Relaxed crystal structures

LaPtB (P213), relaxed in r2SCAN:
{"group": "P2_13", "cell": {"a": 6.042}, "sites": [["La", "4a", 0.1149, 0.1149, 0.1149], ["Pt", "4a", 0.4105, 0.4105, 0.4105], ["B", "4a", 0.8373, 0.8373, 0.8373]]}

SrPtB (P213), relaxed in r2SCAN:
{"group": "P2_13", "cell": {"a": 6.066}, "sites": [["Sr", "4a", 0.1199, 0.1199, 0.1199], ["Pt", "4a", 0.4027, 0.4027, 0.4027], ["B", "4a", 0.8457, 0.8457, 0.8457]]}

CrPtSb (F-43m), relaxed in r2SCAN:
{"group": "F-43m", "cell": {"a": 6.21}, "sites": [["Cr", "4a", 0, 0, 0], ["Pt", "4c", 0.25, 0.25, 0.25], ["Sb", "4b", 0.5, 0.5, 0.5]]}

CrPtSb (P213), no spin, relaxed in r2SCAN:
{"group": "P2_13", "cell": {"a": 6.071}, "sites": [["Sb", "4a", 0.2748, 0.2748, 0.2748], ["Pt", "4a", 0.0281, 0.0281, 0.0281], ["Cr", "4a", 0.7601, 0.7601, 0.7601]]}

PtBeSi (F-43m), relaxed in r2SCAN:
{"group": "F-43m", "cell": {"a": 5.556}, "sites": [["Pt", "4a", 0, 0, 0], ["Be", "4c", 0.25, 0.25, 0.25], ["Si", "4d", 0.75, 0.75, 0.75]]}
